Relaxed surfaces of KCa3Ni3Ru6P9 (Fmmm)

Miller indices refer to the conventional cell with roughly a = 5.7 Å, b = 17.0 Å, c = 31.5 Å. A slab's termination, or an adsorbate's site, needn't be the most stable one. Unless it was free, the lattice is the bulk crystal's, which may come from another functional.

A (001) slab (6 Ca, 2 K, 6 Ni, 18 P and 12 Ru atoms), relaxed in r2SCAN:
44
Lattice="5.6688 0 0 2.8344 8.5055 0 0 0 31.3448" pbc="T T F"
K 5.669 5.671 8.125
P 2.834 0.007 9.889
P 5.669 2.831 9.889
P 2.834 5.671 9.894
Ru 1.417 1.419 11.02
Ru 4.252 1.419 11.02
Ru 1.418 4.249 11.023
Ru 4.251 4.249 11.023
Ru 4.251 7.094 11.023
Ru 7.087 7.094 11.023
P 5.669 0.008 12.164
P 2.834 2.829 12.165
P 5.669 5.671 12.161
Ca 2.834 0.001 13.429
Ca 5.669 2.834 13.43
Ca 2.834 5.671 13.424
P 0 0.002 14.564
P 2.834 2.835 14.564
P 5.669 5.67 14.562
Ni 1.418 1.418 15.675
Ni 4.251 1.418 15.675
Ni 1.418 4.253 15.672
Ni 4.25 4.253 15.672
Ni 4.251 7.088 15.67
Ni 7.087 7.088 15.67
P 5.669 2.836 16.782
P 2.834 5.671 16.781
P 5.669 8.504 16.781
Ca 2.834 2.834 17.921
Ca 5.669 5.671 17.915
Ca 2.834 8.504 17.916
P 5.669 2.834 19.184
P 2.834 5.677 19.18
P 5.669 8.497 19.181
Ru 1.418 1.412 20.322
Ru 4.251 1.412 20.322
Ru 1.418 4.256 20.322
Ru 4.251 4.256 20.322
Ru 4.252 7.087 20.325
Ru 7.086 7.087 20.325
P 2.834 2.834 21.451
P 5.669 5.675 21.456
P 2.834 8.499 21.456
K 5.669 2.834 23.22

A (131) slab (18 Ca, 6 K, 18 Ni, 54 P and 36 Ru atoms), relaxed in r2SCAN:
132
Lattice="12.0269 0 0 2.0039 15.9115 0 0 0 27.23" pbc="T T F"
Ru 2.005 4.599 8.003
Ru 6.013 4.596 8.002
Ru 10.024 4.576 8.003
K 4.05 0.827 8.149
P 8.026 5.677 8.146
P 4.011 5.689 8.15
P 12.018 5.681 8.152
P 4.006 7.949 8.515
P 8.02 7.933 8.523
P 12.025 7.945 8.519
Ca 8.02 11.022 8.758
Ca 4.015 11.096 8.825
Ca 12.007 11.105 8.839
P 8.013 13.92 8.794
Ni 2.001 8.773 9.035
Ni 6.013 8.763 9.04
Ni 10.022 8.762 9.045
Ru 5.952 13.341 9.323
Ru 1.989 13.407 9.347
Ru 10.086 13.388 9.337
P 3.989 14.414 9.317
P 12.045 14.469 9.355
P 2.001 3.073 9.656
P 6.019 3.07 9.656
P 10.024 3.051 9.665
Ru 4.009 4.133 9.896
Ru 8.025 4.123 9.902
Ru 12.022 4.122 9.903
Ca 1.996 6.396 10.358
Ca 6.021 6.394 10.358
Ca 10.023 6.384 10.364
Ni 4.004 8.719 10.664
Ni 8.018 8.724 10.671
Ni 12.027 8.717 10.67
P 2.001 9.766 10.943
P 6.004 9.767 10.944
P 10.03 9.774 10.943
P 2 12.09 11.197
P 5.988 12.104 11.184
P 10.042 12.124 11.179
Ru 8.011 13.184 11.235
K 7.822 0.492 11.316
Ru 3.977 13.219 11.312
Ru 12.057 13.239 11.321
K 0.143 0.515 11.492
Ru 2.005 3.717 11.898
Ru 6.016 3.713 11.896
Ru 10.022 3.693 11.913
P 4.011 4.845 12.087
P 8.021 4.824 12.1
P 12.023 4.824 12.1
P 4.011 7.245 12.45
P 8.021 7.244 12.456
P 12.022 7.241 12.456
Ni 2.001 8.344 12.71
Ni 6.02 8.342 12.708
Ni 10.019 8.337 12.709
Ca 4.012 10.619 13.01
Ca 12.018 10.624 13.01
Ca 8.019 10.652 12.987
Ru 2.002 12.98 13.338
Ru 6.005 13 13.304
Ru 10.025 13.011 13.309
P 8.013 14.077 13.392
P 3.994 14.092 13.463
P 12.039 14.107 13.471
P 2.018 2.324 13.767
P 6 2.31 13.759
P 10.026 2.339 13.838
Ru 4.01 3.436 13.892
Ru 8.014 3.406 13.921
Ru 12.034 3.417 13.926
Ca 2 5.798 14.22
Ca 6.021 5.793 14.22
Ca 10.02 5.764 14.243
Ni 4.011 8.073 14.52
Ni 8.02 8.079 14.521
Ni 12.019 8.075 14.522
P 2.001 9.171 14.78
P 6.017 9.176 14.774
P 10.018 9.173 14.774
P 2.001 11.571 15.143
P 6.015 11.593 15.13
P 10.017 11.592 15.13
Ru 4.007 12.7 15.332
Ru 8.017 12.724 15.317
Ru 12.023 12.704 15.334
K 5.869 15.901 15.738
K 8.213 0.013 15.914
Ru 2.034 3.198 15.919
Ru 5.981 3.178 15.909
Ru 10.028 3.232 15.995
P 4.012 4.327 16.033
P 12.051 4.313 16.046
P 7.997 4.292 16.051
P 8.009 6.643 16.287
P 12.034 6.65 16.286
P 4.011 6.651 16.287
Ni 2.008 7.698 16.566
Ni 6.011 7.7 16.56
Ni 10.021 7.693 16.559
Ca 4.016 10.02 16.872
Ca 8.016 10.033 16.866
Ca 12.018 10.022 16.872
Ru 2.002 12.284 17.334
Ru 6.017 12.294 17.327
Ru 10.014 12.294 17.328
P 4.011 13.343 17.574
P 12.02 13.346 17.574
P 8.015 13.366 17.565
P 5.994 1.948 17.875
P 2.023 2.003 17.913
Ru 4.023 3.009 17.883
Ru 7.953 3.028 17.893
Ru 12.087 3.076 17.907
Ni 4.011 7.644 18.195
Ni 8.017 7.655 18.185
Ni 12.026 7.654 18.19
P 10.026 2.497 18.436
Ca 1.997 5.32 18.405
Ca 6.031 5.312 18.391
Ca 10.019 5.394 18.472
P 2.006 8.468 18.715
P 6.014 8.472 18.711
P 10.019 8.483 18.707
P 2.001 10.728 19.08
P 6.021 10.736 19.078
P 10.012 10.74 19.084
K 13.989 15.59 19.081
Ru 4.007 11.817 19.227
Ru 8.015 11.84 19.227
Ru 12.026 11.82 19.228

A (133) slab (18 Ca, 6 K, 18 Ni, 54 P and 36 Ru atoms), relaxed in r2SCAN with the first 50 atoms held:
132
Lattice="12.0269 0 0 6.0118 16.8914 0 0 0 28.2457" pbc="T T F"
P 4.005 9.808 11.938
P 8.014 9.799 11.935
P 12.022 9.8 11.935
P 4.006 0.191 12.565
P 8.014 0.191 12.564
P 12.024 0.183 12.561
P 8.015 12.048 12.793
P 12.022 12.049 12.791
P 16.032 12.051 12.793
Ru 1.999 1.251 12.969
Ru 6.01 1.264 12.973
Ru 10.021 1.252 12.968
P 6.007 6.964 12.997
P 10.021 6.962 13.002
P 14.028 6.977 13.005
Ni 6.01 13.084 13.188
Ni 10.018 13.084 13.186
Ni 14.026 13.085 13.185
Ru 4.006 8.026 13.402
Ru 8.014 8.013 13.399
Ru 12.022 8.025 13.406
K 3.874 4.329 14
Ca 8.015 15.187 13.989
Ca 12.021 15.189 13.986
Ca 16.032 15.184 13.986
K 8.146 4.235 14.246
Ca 6.011 10.266 14.259
Ca 10.017 10.267 14.257
Ca 14.028 10.271 14.259
Ru 4.006 0.55 14.846
Ru 8.015 0.537 14.844
Ru 12.025 0.539 14.84
Ni 8.014 12.371 15.059
Ni 12.022 12.371 15.058
Ni 16.033 12.37 15.061
P 1.999 1.601 15.244
P 6.013 1.6 15.249
P 10.02 1.586 15.241
Ru 6.01 7.3 15.273
Ru 10.021 7.312 15.277
Ru 14.026 7.312 15.278
P 6.011 13.406 15.455
P 10.018 13.406 15.453
P 14.028 13.404 15.453
P 4.006 8.372 15.681
P 8.014 8.372 15.681
P 12.024 8.381 15.684
P 14.028 15.647 16.308
P 6.01 15.655 16.311
P 10.018 15.655 16.311
Ru 6.008 10.412 7.867
Ru 10.018 10.402 7.867
Ru 14.025 10.407 7.867
P 8.015 11.441 8.246
P 12.02 11.437 8.249
P 16.029 11.443 8.247
P 8.016 13.588 9.058
P 12.019 13.587 9.058
P 16.029 13.589 9.057
P 6.003 8.581 9.175
P 10.016 8.563 9.174
P 14.03 8.576 9.179
Ru 4.003 9.571 9.64
Ru 8.014 9.56 9.635
Ru 12.021 9.556 9.636
Ni 6.01 14.28 9.737
Ni 10.018 14.289 9.736
Ni 14.024 14.283 9.737
Ca 16.029 16.6 10.037
Ca 7.995 16.638 10.086
Ca 12.042 16.641 10.101
K 7.682 5.716 10.267
K 12.214 5.613 10.541
Ca 6.011 11.68 10.539
Ca 10.018 11.677 10.538
Ca 14.023 11.679 10.539
P 10.02 2.575 10.669
Ru 4.016 1.917 11.117
Ru 7.975 1.906 11.112
Ru 12.06 1.864 11.085
P 2.008 2.891 11.323
Ni 8.016 13.879 11.33
Ni 12.019 13.879 11.331
Ni 16.031 13.877 11.333
P 6.004 2.941 11.371
Ru 6.008 8.747 11.5
Ru 10.016 8.733 11.496
Ru 14.029 8.75 11.501
P 6.011 14.851 11.804
P 10.018 14.856 11.802
P 14.023 14.857 11.8
P 4.009 10.597 16.445
P 8.014 10.599 16.444
P 12.021 10.604 16.442
Ru 12.024 16.707 16.746
Ru 16.03 16.705 16.745
Ru 8.016 16.722 16.75
P 6.017 5.623 16.875
P 10.013 5.673 16.923
Ni 6.014 11.576 16.914
Ni 10.016 11.576 16.915
Ni 14.028 11.578 16.913
Ru 8.004 6.647 17.128
Ru 4.045 6.658 17.134
Ru 11.987 6.699 17.16
P 14.027 5.988 17.577
K 11.833 2.951 17.705
Ca 8.014 13.778 17.708
Ca 12.021 13.775 17.707
Ca 16.036 13.776 17.707
K 4.338 2.847 17.979
Ca 5.991 8.813 18.145
Ca 10.037 8.817 18.16
Ca 14.03 8.855 18.208
Ni 4.009 11.172 18.509
Ni 8.014 11.166 18.509
Ni 12.022 11.175 18.508
Ru 6.011 15.899 18.61
Ru 10.018 15.895 18.611
Ru 14.029 15.883 18.606
P 2.004 0 19.072
P 12.029 16.873 19.071
P 16.029 16.879 19.067
P 6.013 11.867 19.187
P 10.016 11.867 19.188
P 14.03 11.866 19.189
P 6.012 14.017 19.997
P 10.017 14.014 20
P 14.03 14.012 19.999
Ru 12.024 15.042 20.379
Ru 16.034 15.048 20.378
Ru 8.014 15.052 20.379

A (133) slab (30 Ca, 10 K, 30 Ni, 90 P and 60 Ru atoms), relaxed in r2SCAN with the first 50 atoms held:
220
Lattice="12.0269 0 0 6.0118 16.8914 0 0 0 35.7383" pbc="T T F"
P 4.006 8.372 15.681
P 8.014 8.372 15.681
P 12.024 8.381 15.684
P 14.028 15.647 16.308
P 6.01 15.655 16.311
P 10.018 15.655 16.311
P 4.007 10.621 16.539
P 8.014 10.622 16.537
P 12.024 10.624 16.539
P 1.999 5.537 16.743
P 6.013 5.535 16.748
Ru 8.014 16.728 16.719
Ru 12.025 16.716 16.714
Ru 16.03 16.716 16.715
P 10.02 5.55 16.751
Ni 6.01 11.657 16.933
Ni 10.018 11.657 16.931
Ni 14.029 11.656 16.934
Ru 4.006 6.586 17.146
Ru 12.025 6.599 17.148
Ru 8.015 6.597 17.152
K 11.893 2.901 17.746
Ca 8.013 13.761 17.733
Ca 12.024 13.757 17.733
Ca 16.034 13.76 17.735
K 4.138 2.808 17.992
Ca 6.009 8.84 18.003
Ca 10.02 8.844 18.006
Ca 14.03 8.839 18.006
Ru 6.01 16.014 18.593
Ru 10.018 16.001 18.59
Ru 14.029 16.003 18.586
Ni 4.006 10.943 18.806
Ni 8.014 10.944 18.804
Ni 12.026 10.943 18.807
P 2.005 0.172 18.995
P 6.012 0.159 18.987
P 10.018 0.174 18.99
Ru 6.013 5.885 19.023
Ru 10.018 5.884 19.024
Ru 14.029 5.873 19.019
P 6.01 11.979 19.199
P 10.02 11.977 19.199
P 14.03 11.978 19.201
P 4.007 6.945 19.427
P 12.025 6.945 19.428
P 8.016 6.954 19.431
P 6.01 14.228 20.057
P 10.02 14.22 20.054
P 14.029 14.228 20.057
Ru 6.008 10.42 7.873
Ru 10.016 10.413 7.875
Ru 14.025 10.418 7.875
P 8.014 11.448 8.257
P 12.02 11.445 8.26
P 16.03 11.449 8.258
P 8.017 13.584 9.099
P 12.02 13.583 9.1
P 16.03 13.583 9.097
P 6.002 8.581 9.164
P 10.016 8.563 9.161
P 14.029 8.578 9.167
Ru 4.003 9.569 9.636
Ru 8.013 9.557 9.632
Ru 12.02 9.554 9.632
Ni 6.01 14.262 9.787
Ni 10.019 14.269 9.786
Ni 14.025 14.265 9.785
Ca 16.029 16.556 10.021
Ca 8.001 16.584 10.079
Ca 12.043 16.585 10.098
K 7.668 5.714 10.234
K 12.225 5.594 10.524
Ca 6.011 11.67 10.569
Ca 10.018 11.663 10.568
Ca 14.023 11.669 10.568
P 10.019 2.525 10.665
Ru 12.075 1.813 11.04
Ru 4.027 1.858 11.074
Ru 7.956 1.863 11.075
P 2.023 2.836 11.258
P 5.995 2.907 11.34
Ni 8.019 13.855 11.368
Ni 12.019 13.853 11.369
Ni 16.031 13.864 11.368
Ru 6.007 8.741 11.491
Ru 10.015 8.72 11.485
Ru 14.028 8.745 11.492
P 4.005 9.798 11.934
P 8.014 9.784 11.932
P 12.018 9.785 11.932
P 6.018 14.812 11.864
P 10.021 14.813 11.864
P 14.017 14.824 11.859
P 4.012 0.151 12.573
P 7.995 0.182 12.567
P 12.045 0.165 12.561
P 8.014 12.023 12.824
P 12.021 12.025 12.824
P 16.032 12.03 12.824
Ru 2.031 1.222 12.931
Ru 10.023 1.203 12.859
Ru 5.983 1.239 12.956
P 6.004 6.966 12.98
P 10.02 6.954 12.98
P 14.028 6.983 12.988
Ni 6.007 13.041 13.291
Ni 10.018 13.041 13.288
Ni 14.029 13.047 13.285
Ru 4.006 8.019 13.389
Ru 8.013 7.999 13.385
Ru 12.02 8.011 13.392
K 3.845 4.296 13.888
Ca 8.013 15.186 14.044
Ca 12.025 15.185 14.043
Ca 16.032 15.216 14.025
K 8.141 4.205 14.198
Ca 6.011 10.239 14.257
Ca 10.017 10.24 14.253
Ca 14.027 10.245 14.255
Ru 8.013 0.547 14.833
Ru 12.031 0.547 14.824
Ru 4.006 0.546 14.851
Ni 8.013 12.366 15.066
Ni 12.022 12.366 15.066
Ni 16.033 12.371 15.065
P 2.007 1.606 15.22
P 6.007 1.607 15.236
P 10.024 1.571 15.157
Ru 6.01 7.295 15.263
Ru 10.021 7.306 15.265
Ru 14.026 7.307 15.268
P 6.01 13.403 15.494
P 10.018 13.402 15.492
P 14.028 13.401 15.491
P 4.006 9.198 20.244
P 8.015 9.2 20.247
P 12.026 9.199 20.246
P 1.997 4.103 20.518
P 10.025 4.102 20.503
Ru 8.018 15.293 20.471
Ru 12.023 15.295 20.474
Ru 16.033 15.305 20.476
P 6.008 4.138 20.581
Ni 6.01 10.229 20.673
Ni 10.021 10.234 20.672
Ni 14.03 10.234 20.672
Ru 4 5.162 20.914
Ru 8.019 5.162 20.906
Ru 12.026 5.163 20.887
K 7.89 1.504 21.54
Ca 8.017 12.355 21.483
Ca 12.026 12.361 21.485
Ca 16.033 12.361 21.482
Ca 6.011 7.385 21.714
Ca 10.018 7.415 21.695
Ca 14.031 7.414 21.694
K 12.187 1.413 21.85
Ru 6.011 14.581 22.349
Ru 10.023 14.589 22.346
Ni 4.009 9.559 22.448
Ni 12.026 9.559 22.45
Ru 14.03 14.601 22.353
Ni 8.014 9.554 22.454
Ru 1.974 4.486 22.807
Ru 10.049 4.47 22.782
P 8.015 15.617 22.751
P 12.024 15.646 22.758
P 16.039 15.634 22.758
Ru 6.008 4.505 22.88
P 6.011 10.57 22.914
P 10.022 10.575 22.914
P 14.029 10.577 22.914
P 3.987 5.544 23.177
P 8.036 5.527 23.171
P 12.019 5.558 23.165
P 6.011 12.802 23.805
P 10.025 12.816 23.806
P 14.029 12.816 23.806
P 3.999 7.788 23.875
P 8.026 7.776 23.88
P 12.023 7.787 23.874
Ru 8.015 13.855 24.246
Ru 16.036 13.86 24.247
Ru 12.028 13.88 24.254
P 10.037 2.802 24.399
Ni 6.012 8.736 24.37
Ni 10.024 8.747 24.369
Ni 14.025 8.745 24.37
P 1.982 2.873 24.48
Ru 8.075 3.846 24.663
Ru 3.956 3.896 24.698
Ru 12.005 3.851 24.665
P 6.012 3.184 25.074
K 3.807 0.115 25.214
Ca 4.005 10.93 25.17
Ca 8.02 10.931 25.17
Ca 12.026 10.937 25.17
K 14.375 16.886 25.505
Ca 10.001 6.015 25.641
Ca 6.014 6.044 25.717
Ca 14.043 6.016 25.659
Ni 4.006 8.338 25.952
Ni 8.018 8.336 25.954
Ni 12.025 8.332 25.952
Ru 6.014 13.031 26.102
Ru 10.023 13.047 26.106
Ru 14.031 13.043 26.106
P 6.013 9.017 26.641
P 10.023 9.017 26.639
P 14.027 9.017 26.639
P 8.014 14.022 26.571
P 12.028 14.037 26.578
P 16.041 14.02 26.574
P 6.013 11.151 27.48
P 10.024 11.155 27.479
P 14.03 11.152 27.481
Ru 8.018 12.183 27.863
Ru 12.027 12.188 27.864
Ru 16.035 12.18 27.865

A (135) slab (24 Ca, 8 K, 24 Ni, 72 P and 48 Ru atoms), relaxed in r2SCAN:
176
Lattice="12.0269 0 0 -2.0072 18.6978 0 0 0 29.0195" pbc="T T F"
Ru 1.997 18.001 7.887
Ru 6.005 17.988 7.882
Ru 10.015 17.996 7.885
Ca 10.014 6.95 8.188
Ca 1.997 7.04 8.249
Ca 6.012 7.04 8.236
P 1.998 0.229 8.465
P 6.012 0.228 8.461
P 10.015 0.223 8.46
P 1.993 15.945 8.776
P 6.005 15.925 8.767
P 10.019 15.94 8.776
Ni 2.004 4.105 9.104
Ni 6.001 4.101 9.104
Ni 10.017 4.106 9.113
P 10.014 9.678 9.075
P 0.006 5.025 9.206
P 4.004 5.026 9.206
P 8 5.018 9.206
K 3.742 12.939 9.31
Ru 0.056 9.007 9.41
Ru 4 9.034 9.432
Ru 7.951 8.991 9.385
Ru -0.008 16.811 9.437
Ru 4.002 16.801 9.43
Ru 8.009 16.797 9.428
K 8.254 12.72 9.51
P 6.009 2.046 9.82
P 10.015 2.046 9.811
P 1.999 2.05 9.82
P 5.988 9.988 9.815
P 2.024 9.99 9.856
Ni -0.008 3.026 10.284
Ni 4.004 3.025 10.287
Ni 8.014 3.022 10.288
P 4.007 7.032 10.545
P 0.012 7.064 10.543
P 7.99 7.053 10.537
Ca 8.014 0.045 10.759
Ca -0.006 0.052 10.76
Ca 4.006 0.05 10.763
Ru 10.011 8.02 11.036
Ru 2.033 8.035 11.131
Ru 5.981 8.033 11.117
Ru 1.997 15.641 11.084
Ru 6.004 15.628 11.073
Ru 10.019 15.648 11.084
Ca 1.995 4.934 11.649
Ca 6.013 4.934 11.648
Ca 10.018 4.974 11.639
P -0.004 16.588 11.725
P 4.002 16.576 11.72
P 8.008 16.58 11.718
Ni 2.001 1.921 12.097
Ni 6.013 1.919 12.099
Ni 10.018 1.931 12.088
P 1.994 13.586 12.161
P 6.008 13.586 12.151
P 10.021 13.606 12.162
P -0.006 2.891 12.614
P 4.006 2.882 12.62
P 8.016 2.891 12.617
K -0.161 10.791 12.562
Ru -0.002 7 12.844
Ru 8.009 6.992 12.834
Ru -0.001 14.533 12.774
Ru 4 14.518 12.767
Ru 8.01 14.529 12.768
Ru 4.005 6.959 12.857
K 4.132 10.68 12.857
P -0.006 18.608 13.083
P 4.004 18.605 13.082
P 8.008 18.612 13.075
P 2.013 7.937 13.445
P 5.999 7.928 13.433
P 10.013 7.948 13.367
Ni -0.009 0.871 13.673
Ni 4.006 0.864 13.68
Ni 8.015 0.871 13.673
P -0.008 4.96 13.948
P 8.016 4.962 13.95
P 4.006 4.936 13.956
Ca 2.001 16.542 14.078
Ca 6.003 16.552 14.068
Ca 10.018 16.556 14.072
Ru 1.999 13.403 14.464
Ru 6.006 13.43 14.454
Ru 10.019 13.43 14.458
Ru 1.998 5.91 14.561
Ru 6.011 5.91 14.565
Ru 10.018 5.937 14.556
Ca 1.999 2.784 14.947
Ca 10.016 2.798 14.942
Ca 6.014 2.788 14.951
P -0.002 14.38 15.071
P 4.001 14.378 15.07
P 8.011 14.404 15.064
Ni -0.001 18.469 15.347
Ni 4.002 18.469 15.347
Ni 8.011 18.476 15.34
P 6.018 11.412 15.587
P 10.004 11.403 15.575
P 2.004 11.392 15.653
P -0.003 0.732 15.937
P 4.009 0.728 15.945
P 8.013 0.735 15.938
Ru -0.009 4.807 16.246
K 7.885 8.66 16.163
Ru -0.008 12.34 16.176
Ru 4.008 12.348 16.186
Ru 8.012 12.381 16.163
Ru 4.007 4.811 16.251
Ru 8.017 4.822 16.253
P -0.003 16.45 16.405
P 4.001 16.449 16.403
P 8.011 16.458 16.4
K 0.151 8.549 16.458
P 1.996 5.734 16.858
P 6.009 5.754 16.869
P 10.023 5.754 16.859
Ni 1.999 17.409 16.932
Ni 6.004 17.421 16.92
Ni 10.016 17.419 16.922
P -0.005 2.752 17.295
P 4.009 2.76 17.301
P 8.015 2.764 17.3
Ca 1.999 14.366 17.38
Ca 6.004 14.406 17.372
Ca 10.022 14.406 17.37
Ru 1.998 3.692 17.936
Ru 6.013 3.712 17.947
Ru 10.02 3.699 17.936
Ru 6.036 11.307 17.902
Ru 9.984 11.306 17.889
Ru 2.006 11.321 17.983
Ca 2.004 0.591 18.259
Ca 6.01 0.598 18.26
Ca 10.018 0.592 18.257
P -0.022 12.276 18.476
P 4.027 12.287 18.483
P 8.011 12.308 18.475
Ni -0.002 16.314 18.735
Ni 4.003 16.318 18.731
Ni 8.013 16.315 18.733
P 6.029 9.352 19.205
P 9.993 9.351 19.163
P 2.002 17.295 19.208
P 6.008 17.294 19.2
P 10.018 17.29 19.2
K 3.763 6.62 19.51
Ru -0.002 2.529 19.582
Ru 4.008 2.543 19.591
Ru 8.015 2.539 19.59
Ru -0.066 10.333 19.609
Ru 4.066 10.349 19.635
Ru 8.017 10.306 19.588
K 8.275 6.402 19.709
P -0.016 14.315 19.813
P 4.017 14.322 19.813
P 8.013 14.314 19.813
P 2.003 9.662 19.944
Ni 2 15.234 19.907
Ni 6.016 15.239 19.915
Ni 10.013 15.235 19.916
P 1.998 3.401 20.243
P 10.025 3.396 20.244
P 6.012 3.415 20.253
P -0.001 0.413 20.555
P 4.009 0.419 20.559
P 8.012 0.415 20.558
Ca 6.005 12.3 20.784
Ca 10.02 12.3 20.771
Ca 2.003 12.391 20.831
Ru 2.002 1.344 21.134
Ru 10.02 1.339 21.133
Ru 6.012 1.352 21.138

A (131) slab (18 Ca, 6 K, 18 Ni, 54 P and 36 Ru atoms), relaxed in r2SCAN:
132
Lattice="12.0269 0 0 2.0039 15.9115 0 0 0 26.9656" pbc="T T F"
P 10.03 4.149 7.409
P 2.017 3.414 7.822
P 5.99 3.522 7.781
Ru 3.984 4.469 8.06
Ru 7.959 4.542 8.05
Ru 12.101 4.505 8.059
Ca 1.991 6.847 8.137
Ca 6.021 6.848 8.12
Ca 10.018 6.96 8.071
P 2.003 10.004 8.621
P 6.005 9.999 8.61
P 10.025 10.01 8.622
P 2 12.291 8.827
P 6.009 12.285 8.819
P 10.026 12.293 8.813
Ni 4.003 9.065 8.907
Ni 8.015 9.076 8.912
Ni 12.028 9.075 8.919
Ru 4.002 13.385 8.957
Ru 8.013 13.374 8.954
Ru 12.033 13.388 8.964
K 11.622 1.109 9.165
K 4.174 1.031 9.517
Ru 10.022 4.25 9.937
Ru 2.032 4.157 10.018
Ru 5.978 4.192 9.998
P 7.992 5.301 10.146
P 3.998 5.307 10.17
P 12.053 5.287 10.152
P 4.002 7.625 10.504
P 8.007 7.625 10.503
P 12.036 7.62 10.504
Ni 2.004 8.712 10.503
Ni 6.007 8.708 10.493
Ni 10.021 8.705 10.5
Ca 4.001 11.037 10.782
Ca 8.021 11.037 10.779
Ca 12.026 11.046 10.793
Ru 2.001 13.371 10.912
Ru 6.009 13.355 10.9
Ru 10.026 13.353 10.907
P 8.02 14.436 10.936
P 4.007 14.456 10.938
P 12.022 14.456 10.953
P 10.017 2.837 11.794
P 2.018 2.781 11.876
P 5.997 2.808 11.86
Ru 4.006 3.911 12.028
Ru 8.011 3.906 11.981
Ru 12.031 3.889 11.99
Ca 1.998 6.279 12.296
Ca 6.014 6.28 12.292
Ca 10.023 6.258 12.262
Ni 4.003 8.557 12.577
Ni 8.022 8.558 12.572
Ni 12.025 8.564 12.578
P 2 9.69 12.601
P 6.012 9.686 12.591
P 10.025 9.686 12.599
P 6.01 12.105 12.837
P 2.002 12.125 12.861
P 10.025 12.12 12.857
Ru 4.006 13.25 12.942
Ru 8.018 13.244 12.938
Ru 12.027 13.263 12.964
K 7.877 0.479 13.309
K 0.139 0.531 13.656
Ru 2.002 3.677 14.028
Ru 6.014 3.672 14.024
Ru 10.02 3.659 14.002
P 4.009 4.816 14.129
P 8.018 4.797 14.105
P 12.021 4.801 14.109
P 4.008 7.236 14.375
P 8.02 7.231 14.365
P 12.022 7.236 14.366
Ni 1.997 8.364 14.394
Ni 6.016 8.365 14.389
Ni 10.021 8.357 14.387
Ca 4.006 10.642 14.674
Ca 8.022 10.643 14.669
Ca 12.024 10.664 14.704
Ru 6.014 13.01 14.938
Ru 2.009 13.016 14.985
Ru 10.016 13.032 14.976
P 4.023 14.114 15.106
P 8.002 14.141 15.09
P 12.029 14.085 15.172
P 1.999 2.486 16.03
P 6.013 2.466 16.028
P 10.025 2.466 16.012
Ru 4.011 3.567 16.065
Ru 8.019 3.551 16.053
Ru 12.021 3.568 16.059
Ca 1.999 5.885 16.187
Ca 6.018 5.885 16.184
Ca 10.02 5.876 16.172
Ni 4.013 8.213 16.473
Ni 8.016 8.21 16.463
Ni 12.026 8.217 16.465
P 2.012 9.296 16.463
P 6.017 9.297 16.461
P 10.011 9.302 16.462
P 2.027 11.62 16.82
P 6.022 11.614 16.795
P 9.993 11.635 16.814
Ru 7.987 12.765 16.948
Ru 4.042 12.73 16.967
Ru 12.024 12.672 17.029
K 5.845 15.891 17.449
K 10.424 15.813 17.801
Ru 2.006 3.548 18.012
Ru 6.018 3.537 18.008
Ru 10.013 3.533 18.001
Ni 10.018 7.846 18.047
P 4.011 4.636 18.147
P 8.02 4.631 18.138
Ni 2.005 7.845 18.053
Ni 6.017 7.856 18.059
P 12.021 4.629 18.153
P 8.016 6.918 18.344
P 12.021 6.912 18.344
P 4.015 6.923 18.356
Ca 3.999 10.073 18.846
Ca 8.029 10.075 18.828
Ca 12.029 9.962 18.895
Ru 2.06 12.379 18.916
Ru 9.945 12.417 18.907
Ru 6.036 12.453 18.906
P 8.002 13.508 19.143
P 4.03 13.399 19.185
P 12.017 12.773 19.556
